Relaxed structures from a DFT study of Mg on Si's site next to interstitial H in SiO2 (P3221)

They can include metastable forms and reference structures, such as a clean host or a free molecule. Learned potentials proposed many of the starting structures, and made any amorphous part.

A periodic cell (HMgO96Si47, net moment 1 μB), relaxed in HSE06:
145
Lattice="-12.2981 4.2602 0 -2.4596 -12.7805 0 7.3788 4.2602 10.8321" pbc="T T T"
Si -6.116 -10.644 0.023
Si -8.621 -5.992 0.014
Si -6.105 -2.006 0.034
Si -1.161 -2.02 0.02
O -4.652 -10.33 0.619
O -12.037 -5.894 0.62
O -2.211 -6.009 0.675
O -7.14 -5.855 0.684
O -4.654 -1.774 0.686
O -9.588 -1.726 0.675
O -12.004 2.434 0.673
O -7.086 2.45 0.66
O -2.171 -10.992 1.128
O -4.702 -6.73 1.103
O -12.042 -2.484 1.123
O -9.54 1.683 1.122
O -9.56 -6.579 1.21
O -7.124 -2.507 1.176
O -2.185 -2.503 1.167
O -4.621 1.685 1.226
Si -3.626 -10.788 1.778
Si -6.139 -6.457 1.787
Si -1.179 -6.512 1.807
Si -11.042 -6.421 1.779
Si -8.581 -2.261 1.816
Si -3.631 -2.263 1.83
Si -10.969 1.951 1.81
Si -6.086 1.965 1.825
O -11.589 -7.831 2.331
O -6.651 -7.871 2.375
O -1.684 -7.899 2.446
O -1.655 0.607 2.437
O 0.81 -3.66 2.515
O -9.102 -3.636 2.467
O -4.142 -3.637 2.488
O -6.6 0.585 2.467
O -3.566 -9.661 2.927
O 1.439 -1.169 2.947
O -11.024 -5.371 3.005
O -5.982 -5.417 3.016
O -1.093 -5.398 2.972
O -8.48 -1.157 2.995
O -3.534 -1.14 2.984
O -6.004 3.103 2.966
Si -9.949 4.278 3.538
Si -7.519 -8.519 3.569
Si -2.614 -8.547 3.593
Si -10.035 -4.264 3.619
Si -0.164 -4.271 3.645
Si -7.52 -0.035 3.63
Si -2.589 0.002 3.606
Si -5.041 -4.283 3.661
O -8.44 -7.381 4.233
O -3.514 1.147 4.249
O -3.547 -7.421 4.258
O -10.965 -3.117 4.255
O -1.098 -3.124 4.285
O -8.42 1.131 4.283
O 1.396 1.079 4.282
O -5.959 -3.161 4.362
O -8.887 3.7 4.609
O -1.68 -9.196 4.734
O -4.09 3.65 4.711
O -9.095 -4.896 4.77
O -4.065 -4.912 4.781
O 0.719 -4.908 4.837
O -6.573 -0.654 4.778
O -1.648 -0.611 4.764
Si -8.402 2.354 5.329
Si -8.536 -6.272 5.393
Si -3.6 -6.31 5.423
Si 1.268 -6.295 5.435
Si -1.156 -1.987 5.427
Si 1.307 2.226 5.414
Si -3.575 2.284 5.391
Si -6.043 -2.001 5.477
O -9.561 -1.783 6.045
O -2.121 2.515 6.042
O -6.953 2.57 5.983
O -2.14 -6.137 6.085
O -7.096 -6.001 6.059
O 0.317 -1.768 6.052
O -4.607 -1.732 6.147
O 2.759 2.499 6.055
O 2.885 -2.262 6.531
O -7.079 5.968 6.534
O -4.636 -6.775 6.563
O 0.321 -6.846 6.618
O -7.078 -2.447 6.637
O -2.139 -2.445 6.617
O 0.305 1.739 6.583
O -4.561 1.795 6.572
Si 1.421 -2.133 7.144
Si -1.159 -6.707 7.24
Si -6.079 -6.491 7.213
Si -8.552 -2.215 7.224
Si -6.02 2.047 7.194
Si -1.156 1.977 7.222
Si 3.781 1.987 7.192
Si -3.578 -2.199 7.309
O 1.094 -3.641 7.728
O -1.674 -8.132 7.788
O -6.607 0.68 7.818
O 3.258 -7.82 7.945
O -4.065 -3.605 7.924
O -1.692 0.6 7.853
O 3.233 0.629 7.853
O -4.143 4.926 7.885
H 1.88 -4.157 7.963
O -5.977 -5.351 8.345
O 3.723 -5.243 8.286
O 3.915 3.09 8.35
O 1.382 -1.105 8.373
O -1.121 3.05 8.428
O -5.977 3.14 8.377
O -1.196 -5.67 8.471
O -3.553 -1.072 8.461
Si 2.342 -8.554 9.049
Si -5.03 -4.251 9.04
Mg -0.409 -4.056 8.962
Si 2.308 0.04 9.032
Si -7.549 0.07 8.974
Si -0.157 4.191 9.021
Si -5.078 4.299 9.037
Si -2.642 0.113 9.074
O 3.824 -3.056 9.641
O -1.3 -2.609 9.558
O -3.613 1.31 9.567
O -1.055 5.388 9.615
O 1.318 -7.537 9.74
O -5.972 -3.117 9.683
O 1.363 1.164 9.678
O -6.053 5.413 9.662
O 0.718 -5.066 10.105
O -6.657 -0.63 10.107
O -4.137 -4.922 10.198
O 3.245 -0.57 10.189
O 0.758 3.635 10.225
O 5.755 3.636 10.204
O -4.167 3.737 10.243
O -1.788 -0.259 10.395
Si -6.088 -1.967 10.802
Si 3.728 -1.963 10.83
Si -3.651 2.324 10.822
Si -1.145 6.47 10.811

A periodic cell (HMgO96Si47, charge +1), relaxed in HSE06:
145
Lattice="-12.2981 4.2602 0 -2.4596 -12.7805 0 7.3788 4.2602 10.8321" pbc="T T T"
Si -6.156 -10.473 0.026
Si -13.547 -6.375 0.034
Si -3.65 -6.257 0.036
Si -6.044 -1.965 0.021
Si -8.754 -6.286 0.218
O -11.979 2.419 0.5
O -7.139 2.388 0.594
O -4.764 -10.106 0.746
O -2.239 -5.941 0.742
O -9.568 -1.727 0.665
O -4.594 -1.748 0.681
O -7.27 -6.069 0.789
O -12.202 -6.268 0.896
O -2.39 -11.13 1.036
O -12.059 -2.533 0.976
O -4.738 -6.72 1.129
O -2.148 -2.544 1.116
O -9.586 1.633 1.082
O -7.084 -2.39 1.171
O -4.682 1.716 1.154
O -9.744 -6.698 1.467
Si -11.047 1.923 1.741
Si -3.739 -10.752 1.799
Si -1.148 -6.558 1.756
Si -3.588 -2.337 1.793
Si -8.54 -2.183 1.815
Si -6.141 1.965 1.781
Si -6.155 -6.525 1.86
Si -11.182 -6.311 2.097
O -1.705 -7.967 2.322
O -11.608 0.473 2.26
O -4.164 -3.715 2.393
O -1.84 0.654 2.412
O -6.593 -7.921 2.529
O -8.988 -3.569 2.494
O -6.624 0.617 2.503
O -11.133 -4.944 2.91
O 1.22 -1.313 2.916
O -6.071 3.126 2.904
O -3.48 -9.734 3.029
O -0.966 -5.597 3.042
O -6.054 -5.405 3.011
O -3.466 -1.311 3.04
O -8.519 -1.087 2.995
O -11.675 -7.381 3.355
Si -2.6 -8.49 3.547
Si -0.096 -4.335 3.539
Si -7.538 -8.615 3.629
Si -5.089 -4.263 3.601
Si -9.963 -4.112 3.647
Si -2.594 -0.097 3.602
Si -7.562 0.014 3.659
O 1.767 1.417 3.897
O -3.529 -7.344 4.172
O -1.101 -3.25 4.216
O -5.991 -3.092 4.238
O -8.494 1.15 4.328
O -8.49 -7.544 4.365
O -10.754 -2.975 4.432
O -3.552 0.895 4.407
Mg 1.041 -0.455 4.511
H -8.831 4.06 4.453
O -1.418 -0.676 4.61
O -1.614 -9.005 4.742
O -9.109 -5.012 4.661
O 0.914 -4.737 4.739
O -4.117 3.446 4.706
O -4.142 -4.864 4.762
O -6.632 -0.619 4.812
O -9.296 3.54 5.134
Si -1.161 -2.118 5.337
Si 1.48 2.422 5.271
Si -8.54 -6.313 5.405
Si -3.616 -6.257 5.369
Si -6.085 -2.002 5.422
Si 1.4 -6.061 5.51
Si -3.612 2.119 5.452
Si -8.598 2.12 5.595
O -7.073 -6.018 5.983
O -2.168 -6.016 6.026
O 0.342 -1.793 5.963
O -4.63 -1.752 6.065
O 0.362 1.531 6.092
O -2.133 2.338 6.059
O 2.824 2.603 6.075
O -9.475 -1.546 6.209
O -7.138 2.409 6.179
O -4.626 -6.806 6.499
O -2.167 -2.465 6.515
O 0.335 -6.479 6.642
O -7.076 -2.52 6.586
O -4.627 1.722 6.629
O -7.061 6.059 6.621
O 2.677 -2.69 6.719
Si -6.074 -6.52 7.148
Si -0.98 1.852 7.067
Si -1.161 -6.404 7.219
Si -3.613 -2.223 7.215
Si 1.23 -2.271 7.289
Si -8.492 -2.229 7.292
Si -6.065 1.951 7.299
Si 3.797 2.067 7.269
O 3.214 -7.881 7.841
O -1.53 -7.835 7.843
O -4.167 4.897 7.801
O -4.081 -3.591 7.902
O -1.419 0.526 7.888
O 3.214 0.701 7.87
O 0.486 -3.479 8
O -6.551 0.573 7.962
O -0.7 3.012 8.132
O -5.985 -5.369 8.265
O -3.467 -1.057 8.312
O 1.334 -1.031 8.293
O -1.277 -5.314 8.403
O -5.993 3.1 8.414
O 3.808 3.185 8.416
O 3.932 -5.477 8.537
Si -0.013 4.234 8.934
Si 2.315 -8.47 9.047
Si -5.046 -4.291 8.996
Si -2.504 0.025 9.012
Si 2.304 0.037 9.021
Si -5.076 4.29 8.99
Si -7.46 -0.038 9.141
Si -0.386 -4.213 9.154
O -3.384 1.266 9.537
O -1.08 5.261 9.575
O -6.068 5.409 9.581
O 1.42 -7.303 9.693
O -5.977 -3.164 9.669
O 1.376 1.138 9.726
O 3.887 -3.17 9.775
O -1.359 -3.191 9.93
O -4.15 -5.01 10.117
O 3.235 -0.662 10.12
O -4.109 3.704 10.139
O 0.881 3.662 10.145
O 0.629 -4.863 10.216
O 5.693 3.649 10.188
O -6.498 -0.655 10.277
O -1.818 -0.66 10.309
Si 6.216 2.24 10.774
Si -3.599 2.31 10.758
Si -1.207 6.374 10.759

A periodic cell (HMgO96Si47, charge +2, net moment 1 μB), relaxed in HSE06:
145
Lattice="-12.2981 4.2602 0 -2.4596 -12.7805 0 7.3788 4.2602 10.8321" pbc="T T T"
Si -6.156 -10.489 0.021
Si -13.531 -6.333 0.021
Si -3.654 -6.256 0.015
Si -6.049 -1.978 0.028
Si -8.748 -6.276 0.213
O -12.012 2.467 0.505
O -7.11 2.384 0.575
O -4.744 -10.149 0.715
O -2.224 -5.962 0.697
O -4.602 -1.755 0.696
O -9.574 -1.699 0.671
O -7.267 -6.049 0.787
O -12.171 -6.185 0.856
O -12.042 -2.567 0.951
O -2.339 -11.102 1.062
O -4.731 -6.701 1.124
O -2.147 -2.555 1.102
O -9.565 1.698 1.052
O -7.097 -2.404 1.173
O -4.663 1.695 1.166
O -9.742 -6.697 1.458
Si -11.033 1.9 1.621
Si -1.136 -6.566 1.714
Si -3.715 -10.739 1.79
Si -3.585 -2.343 1.798
Si -8.551 -2.187 1.817
Si -6.124 1.962 1.781
Si -6.15 -6.511 1.855
Si -11.181 -6.312 2.077
O -1.69 -7.945 2.338
O -4.143 -3.718 2.409
O 0.767 -3.645 2.429
O -1.763 0.651 2.427
O -6.586 -7.913 2.51
O -9.033 -3.57 2.482
O -6.642 0.624 2.497
O 1.181 -1.309 2.921
O -6.066 3.134 2.891
O -3.5 -9.697 3.007
O -0.927 -5.541 2.951
O -6.046 -5.4 3.017
O -11.13 -5.01 2.988
O -3.417 -1.311 3.036
O -8.531 -1.087 2.995
O -11.757 -7.458 3.247
Si -2.612 -8.468 3.544
Si -7.531 -8.603 3.612
Si -5.084 -4.258 3.611
Si -0.117 -4.336 3.604
Si -2.56 -0.089 3.595
Si -9.963 -4.124 3.668
Si -7.576 0.02 3.656
O 1.721 1.393 3.847
O -3.524 -7.319 4.181
O -1.134 -3.253 4.243
O -5.984 -3.073 4.227
O -8.481 -7.527 4.348
O -8.517 1.166 4.309
O -10.778 -2.986 4.435
O -3.52 0.895 4.397
H -8.917 4.049 4.433
O -1.365 -0.678 4.606
O -1.632 -9.011 4.735
O -9.07 -4.983 4.684
Mg 0.904 -0.339 4.691
O -4.107 3.452 4.684
O -4.14 -4.847 4.782
O 0.881 -4.758 4.785
O -6.654 -0.605 4.816
O 2.913 -0.742 5.105
Si 1.481 2.419 5.227
Si -8.522 -6.309 5.403
Si -3.602 -6.237 5.383
Si -1.18 -2.124 5.37
Si -6.09 -1.989 5.415
Si -3.613 2.126 5.435
Si 1.4 -6.09 5.533
Si -8.624 2.126 5.587
O -7.056 -6.038 5.994
O -2.139 -6.003 6.018
O 0.335 -1.824 5.976
O 0.359 1.476 6.022
O 2.823 2.572 6.033
O -4.636 -1.716 6.053
O -2.134 2.338 6.056
O -9.462 -1.558 6.188
O -7.17 2.453 6.164
O -4.596 -6.786 6.529
O -2.188 -2.438 6.54
O -7.064 -2.525 6.585
O -4.653 1.727 6.589
O -7.06 6.052 6.606
O 0.352 -6.499 6.679
O 2.673 -2.708 6.717
Si -0.977 1.828 7.042
Si -6.055 -6.524 7.161
Si -1.154 -6.408 7.229
Si -3.646 -2.194 7.219
Si 3.795 2.057 7.243
Si 1.235 -2.297 7.31
Si -8.485 -2.236 7.282
Si -6.085 1.969 7.27
O 3.209 -7.885 7.827
O -1.533 -7.844 7.834
O 3.199 0.697 7.847
O -4.126 4.883 7.817
O -4.114 -3.574 7.879
O -1.412 0.496 7.853
O -6.585 0.594 7.928
O 0.489 -3.504 8.011
O -0.654 2.976 8.105
O -5.996 -5.375 8.288
O -3.496 -1.037 8.323
O 1.336 -1.041 8.292
O -1.283 -5.326 8.42
O -5.982 3.104 8.4
O 3.794 3.182 8.383
O 3.923 -5.482 8.524
Si 0.001 4.209 8.922
Si 2.287 -8.462 9.018
Si -5.053 -4.278 8.985
Si -2.498 0.028 8.998
Si 2.305 0.036 9.014
Si -5.064 4.286 8.983
Si -7.483 -0.025 9.113
Si -0.388 -4.224 9.171
O -3.343 1.304 9.5
O -1.075 5.239 9.564
O -6.046 5.425 9.563
O 1.388 -7.304 9.668
O -5.974 -3.162 9.689
O 3.852 -3.169 9.75
O 1.378 1.131 9.727
O -1.356 -3.185 9.929
O -4.123 -4.999 10.085
O 3.252 -0.651 10.105
O 0.879 3.65 10.147
O 0.62 -4.87 10.24
O -4.133 3.718 10.179
O 5.659 3.66 10.175
O -1.818 -0.652 10.299
O -6.512 -0.629 10.25
Si -3.587 2.307 10.744
Si 6.171 2.252 10.743
Si -1.152 6.392 10.703

A periodic cell (HMgO96Si47, charge -3), relaxed in HSE06:
145
Lattice="-12.2981 4.2602 0 -2.4596 -12.7805 0 7.3788 4.2602 10.8321" pbc="T T T"
Si -6.081 -10.491 0.007
Si -11.049 -1.961 0.006
Si -6.04 -2.023 0.034
Si -1.193 -1.896 0.009
O -12.385 -1.008 0.368
O -12.025 -6.085 0.627
O -9.496 -1.796 0.637
O -7.067 2.518 0.636
O -11.992 2.558 0.639
O -4.652 -10.233 0.685
O -2.233 -6.343 0.681
O -7.113 -6.001 0.655
O -4.589 -1.736 0.666
O -2.196 -11.051 1.077
O -4.716 -6.918 1.051
O -9.556 -6.746 1.119
O -7.037 -2.499 1.201
O -4.631 1.76 1.155
O -9.529 1.867 1.174
O -11.687 -2.96 1.269
O -2.096 -2.298 1.317
Si -0.821 -6.438 1.545
Si -3.589 -10.711 1.806
Si -10.998 -6.504 1.787
Si -6.083 -6.54 1.776
Si -8.536 -2.29 1.789
Si -6.084 2.007 1.806
Si -10.999 2.097 1.803
Si -3.585 -2.163 1.855
O -6.616 0.629 2.445
O -11.456 -7.896 2.456
O -6.664 -7.859 2.495
O -1.441 -7.789 2.485
O -8.972 -3.68 2.482
O -4.088 -3.552 2.49
O -1.676 0.737 2.53
O -11.39 0.746 2.556
O -0.936 -5.376 2.834
O -3.388 -9.555 2.894
O -5.904 -5.392 2.894
O 1.346 -1.009 2.938
O -10.904 -5.419 2.965
O -8.464 -1.173 2.964
O -3.616 -1.017 2.997
O -6.024 3.123 2.963
Si -2.432 -8.397 3.534
Si -7.582 -8.509 3.65
Si -9.978 -4.263 3.592
Si -0.096 -4.257 3.566
Si -5.024 -4.247 3.597
Si -7.55 -0.023 3.595
Si -2.621 0.07 3.649
Si -9.955 4.307 3.613
O -3.459 -7.33 4.201
O -1.069 -3.15 4.246
O -8.512 1.101 4.224
O -8.544 -7.397 4.295
O -6.008 -3.15 4.251
O -10.902 -3.133 4.262
O -3.544 1.181 4.337
O 1.476 1.222 4.275
O -6.608 -0.652 4.742
O -1.641 -9.083 4.794
O -9.065 -4.89 4.772
O -4.096 -4.858 4.757
O 0.799 -4.881 4.774
O -1.675 -0.638 4.75
O -9.056 3.61 4.752
O -4.194 3.64 4.794
Si -3.606 -6.261 5.391
Si 1.297 -6.27 5.402
Si -6.1 -2.027 5.405
Si -1.163 -2.025 5.386
Si -8.537 2.223 5.387
Si 1.302 2.319 5.448
Si -8.551 -6.259 5.453
Si -3.69 2.29 5.51
O -7.084 -6.038 6.045
O -7.075 2.407 5.983
O -2.167 -6.004 6.085
O -9.554 -1.79 6.076
O -4.649 -1.774 6.053
O 0.273 -1.769 6.07
O -2.228 2.558 6.124
O 2.697 2.544 6.216
O -4.627 -6.76 6.509
O -7.111 -2.549 6.548
O -2.185 -2.524 6.527
O 2.734 -2.51 6.541
O 0.222 1.744 6.501
O 0.287 -6.759 6.565
O -4.69 1.713 6.613
O -7.13 6.076 6.596
Si -6.104 -6.665 7.216
Si -1.157 -6.51 7.224
Si -8.56 -2.344 7.219
Si -3.627 -2.279 7.196
Si 1.301 -2.253 7.214
Si -1.196 2.008 7.224
Si -6.177 1.897 7.265
Si 3.76 2.023 7.324
O -6.723 0.39 7.65
O -9.086 -3.731 7.841
O -4.139 -3.669 7.813
O -4.112 4.763 7.8
O -1.657 -7.876 7.906
O 0.796 -3.633 7.876
O -1.726 0.632 7.861
O 3.257 0.618 7.918
O -5.978 -5.46 8.331
O 3.79 -5.556 8.434
O -1.066 -5.387 8.382
O -3.525 -1.189 8.364
O 1.385 -1.131 8.364
O -1.001 3.094 8.388
O -6.301 2.799 8.511
O 3.818 3.123 8.505
Si -7.551 -0.093 8.942
Si -5.071 -4.32 8.961
Si -0.146 -4.242 9.032
Si -2.674 0.018 9.032
Si 2.313 -8.498 9.092
Si 2.357 -0.05 9.071
Si -0.119 4.241 9.054
Mg -5.17 4.098 9.296
O 1.368 -7.292 9.628
O -5.989 -3.175 9.63
O 3.767 -3.249 9.581
O -1.086 -3.098 9.651
O -3.656 1.049 9.692
O 1.428 1.087 9.741
O 6.072 1.376 9.661
H -3.319 3.31 9.734
O -1.053 5.362 9.724
O -4.085 -4.892 10.111
O -6.575 -0.673 10.092
O -1.665 -0.606 10.143
O 0.753 -4.844 10.226
O 3.241 -0.75 10.206
O 0.835 3.611 10.191
O 5.67 3.851 10.352
Si 3.768 -2.17 10.791
Si -6.081 -2.039 10.773
Si -1.17 -1.971 10.807
Si -1.145 6.533 10.822

A periodic cell (HMgO96Si47, charge +2, net moment 1 μB), relaxed in HSE06:
145
Lattice="-12.2981 4.2602 0 -2.4596 -12.7805 0 7.3788 4.2602 10.8321" pbc="T T T"
Si -6.15 -10.48 0.03
Si -13.52 -6.337 0.024
Si -3.643 -6.255 0.03
Si -6.037 -1.975 0.023
Si -8.742 -6.279 0.22
O -7.106 2.379 0.591
O -12.027 2.493 0.632
O -4.746 -10.122 0.731
O -2.218 -5.954 0.718
O -9.561 -1.731 0.659
O -4.594 -1.743 0.699
O -7.258 -6.047 0.783
O -12.17 -6.217 0.878
O -2.349 -11.09 1.049
O -12.041 -2.567 0.957
O -4.724 -6.696 1.136
O -2.158 -2.576 1.112
O -9.55 1.654 1.067
O -7.081 -2.412 1.164
O -4.655 1.706 1.178
O -9.729 -6.69 1.474
Si -1.132 -6.576 1.729
Si -11.004 1.847 1.672
Si -3.715 -10.731 1.793
Si -3.594 -2.346 1.805
Si -8.536 -2.2 1.809
Si -6.117 1.96 1.794
Si -6.148 -6.515 1.857
Si -11.169 -6.302 2.093
O -1.694 -7.965 2.329
O -4.167 -3.717 2.408
O -11.506 0.508 2.375
O -1.773 0.654 2.417
O -6.594 -7.92 2.499
O -9.001 -3.579 2.489
O -6.62 0.615 2.508
O 1.264 -1.208 2.852
O -6.069 3.129 2.907
O -3.487 -9.714 3.029
O -0.929 -5.583 2.992
O -6.052 -5.413 3.029
O -11.126 -4.973 2.965
O -3.416 -1.316 3.043
O -8.519 -1.093 2.98
O -11.71 -7.413 3.309
Si -7.524 -8.606 3.614
Si -2.604 -8.472 3.551
Si -0.087 -4.364 3.585
Si -5.094 -4.266 3.616
Si -2.558 -0.089 3.591
Si -9.949 -4.118 3.666
Si -7.565 0.004 3.655
O 1.751 1.424 3.873
O -3.52 -7.319 4.176
O -1.088 -3.245 4.199
O -5.998 -3.087 4.237
O -8.516 1.145 4.303
O -8.464 -7.534 4.364
O -10.749 -2.977 4.442
O -3.51 0.883 4.416
H -8.943 4.039 4.396
O -1.341 -0.682 4.578
O -9.075 -4.996 4.682
Mg 0.873 -0.317 4.659
O -4.084 3.448 4.67
O -1.623 -8.995 4.751
O -4.135 -4.846 4.778
O 0.896 -4.756 4.793
O -6.655 -0.619 4.825
O 2.873 -0.784 5.033
Si -1.163 -2.135 5.342
Si 1.49 2.437 5.252
Si -8.515 -6.309 5.411
Si -3.596 -6.236 5.379
Si -6.095 -2.004 5.426
Si -3.612 2.126 5.441
Si 1.412 -6.087 5.544
Si -8.638 2.114 5.571
O -7.052 -6.024 6.004
O -2.135 -6 6.017
O 0.334 -1.812 5.974
O 0.36 1.489 6.029
O -4.64 -1.736 6.06
O -2.139 2.336 6.074
O 2.823 2.598 6.073
O -9.459 -1.557 6.219
O -7.195 2.471 6.16
O -4.59 -6.783 6.524
O -2.19 -2.461 6.493
O -7.065 -2.536 6.599
O -4.673 1.75 6.581
O -7.053 6.055 6.615
O 0.354 -6.504 6.68
O 2.664 -2.71 6.708
Si -0.975 1.83 7.053
Si -6.046 -6.52 7.162
Si -1.152 -6.408 7.228
Si -3.631 -2.217 7.208
Si 1.229 -2.291 7.305
Si -8.479 -2.24 7.305
Si -6.103 1.995 7.267
Si 3.807 2.059 7.262
O -1.532 -7.844 7.832
O 3.213 0.686 7.841
O -4.116 4.882 7.809
O 3.219 -7.89 7.856
O -4.088 -3.592 7.888
O -1.401 0.495 7.862
O -6.593 0.619 7.93
O 0.478 -3.495 8.009
O -0.655 2.978 8.116
O -5.981 -5.382 8.3
O -3.467 -1.06 8.308
O 1.343 -1.041 8.293
O -1.282 -5.327 8.421
O -5.996 3.138 8.392
O 3.822 3.162 8.424
O 3.945 -5.485 8.545
Si 0.005 4.212 8.925
Si -5.038 -4.284 8.996
Si -2.491 0.015 8.998
Si 2.318 0.031 9.013
Si -5.044 4.289 8.984
Si 2.306 -8.47 9.05
Si -7.463 -0.022 9.125
Si -0.389 -4.224 9.171
O -3.356 1.277 9.5
O -1.069 5.243 9.569
O -5.978 5.449 9.601
O 1.403 -7.312 9.693
O -5.959 -3.163 9.688
O 1.4 1.138 9.72
O 3.87 -3.178 9.777
O -1.357 -3.194 9.941
O -4.127 -5.007 10.112
O 3.262 -0.657 10.106
O 0.887 3.654 10.147
O 0.627 -4.871 10.231
O -6.471 -0.628 10.244
O -4.109 3.698 10.161
O 5.683 3.665 10.213
O -1.813 -0.659 10.302
Si -3.583 2.288 10.743
Si -1.147 6.383 10.719
Si 6.186 2.257 10.79

A periodic cell (HMgO96Si47, net moment 1 μB), relaxed in HSE06:
145
Lattice="-12.2981 4.2602 0 -2.4596 -12.7805 0 7.3788 4.2602 10.8321" pbc="T T T"
Si -6.08 -10.47 0.015
Si -13.475 -6.283 0.029
Si -8.565 -6.25 0.033
Si -11.024 -1.988 0.01
Si -6.084 -1.995 0.012
Si -8.599 2.23 0.068
O -11.971 2.304 0.489
O -4.667 -10.165 0.717
O -12.047 -6.09 0.739
O -7.109 -6.02 0.67
O -2.193 -5.997 0.675
O -4.638 -1.767 0.68
O -9.58 -1.74 0.679
O -7.14 2.502 0.703
O -2.239 -11.019 1.128
O -4.656 -6.751 1.125
O -12.044 -2.54 1.132
O -7.111 -2.497 1.146
O -2.17 -2.521 1.142
O -4.654 1.812 1.147
O -9.562 -6.738 1.208
O -9.579 1.695 1.219
Si -3.648 -10.738 1.834
Si -1.191 -6.572 1.806
Si -6.088 -6.519 1.815
Si -3.611 -2.286 1.809
Si -8.553 -2.247 1.811
Si -11.099 1.848 1.788
Si -6.099 2.012 1.822
Si -11.001 -6.487 1.883
O -11.606 0.366 2.278
O -1.734 -7.969 2.392
O -1.736 0.643 2.409
O -6.607 -7.897 2.469
O -4.134 -3.665 2.454
O -9.067 -3.625 2.459
O -6.562 0.615 2.476
O -11.345 -7.931 2.623
O -6.005 -5.408 2.978
O -10.952 -5.34 2.997
O 1.004 -1.444 2.982
O -3.513 -1.193 2.996
O -8.438 -1.148 2.984
O -6.025 3.125 2.991
O -3.546 -9.688 3.055
O -1.114 -5.55 3.054
Si -7.518 -8.539 3.634
Si -2.641 -8.482 3.629
Si -0.148 -4.365 3.564
Si -5.078 -4.261 3.619
Si -9.975 -4.238 3.639
Si -7.495 -0.019 3.625
Si -2.579 -0.032 3.591
H -8.731 4.032 4.147
O -3.602 -7.302 4.17
O -6.016 -3.11 4.241
O 1.378 1.431 4.195
O -8.456 -7.424 4.317
O -1.084 -3.233 4.255
O -10.89 -3.112 4.32
O -8.439 1.111 4.28
O -3.497 1.058 4.326
Mg 1.204 -0.399 4.442
O -9.014 -4.892 4.75
O 0.832 -4.872 4.748
O -1.531 -0.662 4.671
O -4.17 -4.848 4.815
O -6.562 -0.626 4.793
O -4.113 3.579 4.757
O -1.731 -8.911 4.89
O -9.125 3.578 4.923
Si -8.539 -6.263 5.438
Si -3.644 -6.256 5.398
Si -1.141 -2.074 5.354
Si -6.064 -2.019 5.427
Si -3.578 2.223 5.437
Si 1.318 2.444 5.397
Si 1.317 -6.234 5.453
Si -8.5 2.175 5.473
O 0.372 -1.725 5.947
O -7.091 -6.021 6.087
O -2.194 -6.028 6.056
O -4.601 -1.82 6.072
O -9.538 -1.727 6.121
O -7.043 2.427 6.08
O -2.136 2.499 6.083
O 2.752 2.694 6.113
O -4.639 -6.798 6.549
O 0.284 -6.691 6.602
O 2.759 -2.558 6.614
O -7.077 -2.506 6.582
O -2.115 -2.466 6.565
O -4.578 1.726 6.6
O 0.344 1.837 6.578
O -7.121 6.064 6.578
Si -6.07 -6.519 7.23
Si -1.188 -6.497 7.222
Si -3.578 -2.256 7.238
Si 1.3 -2.256 7.216
Si -6.03 1.949 7.243
Si -1.107 2.036 7.238
Si 3.731 2.085 7.23
Si -8.52 -2.263 7.252
O 0.667 -3.584 7.832
O 3.187 0.686 7.826
O -1.676 -7.868 7.901
O 3.251 -7.905 7.88
O -4.049 -3.62 7.945
O -6.556 0.573 7.884
O -1.6 0.643 7.892
O -4.148 4.899 7.895
O -3.5 -1.093 8.348
O 1.354 -1.096 8.322
O -5.956 -5.372 8.352
O -1.149 -5.365 8.376
O 3.872 -5.426 8.43
O -5.989 3.082 8.377
O -1.078 3.147 8.404
O 3.837 3.139 8.446
Si -0.212 -4.24 9.027
Si -2.576 0.037 9.026
Si 2.301 0.031 8.998
Si -5.1 4.255 9.027
Si 2.336 -8.511 9.065
Si -5.041 -4.255 9.058
Si -7.49 -0.019 9.059
Si -0.149 4.285 9.056
O -6.125 5.352 9.608
O 1.435 -7.352 9.721
O -5.988 -3.107 9.672
O -1.131 -3.113 9.709
O 3.868 -3.129 9.676
O 1.368 1.141 9.688
O -3.518 1.174 9.66
O -1.097 5.403 9.711
O 0.772 -4.859 10.141
O 3.239 -0.638 10.124
O -6.549 -0.616 10.219
O -1.694 -0.612 10.213
O -4.179 3.644 10.198
O 5.736 3.623 10.198
O 0.796 3.652 10.202
O -4.179 -4.9 10.254
Si 3.754 -1.997 10.82
Si 6.207 2.199 10.788
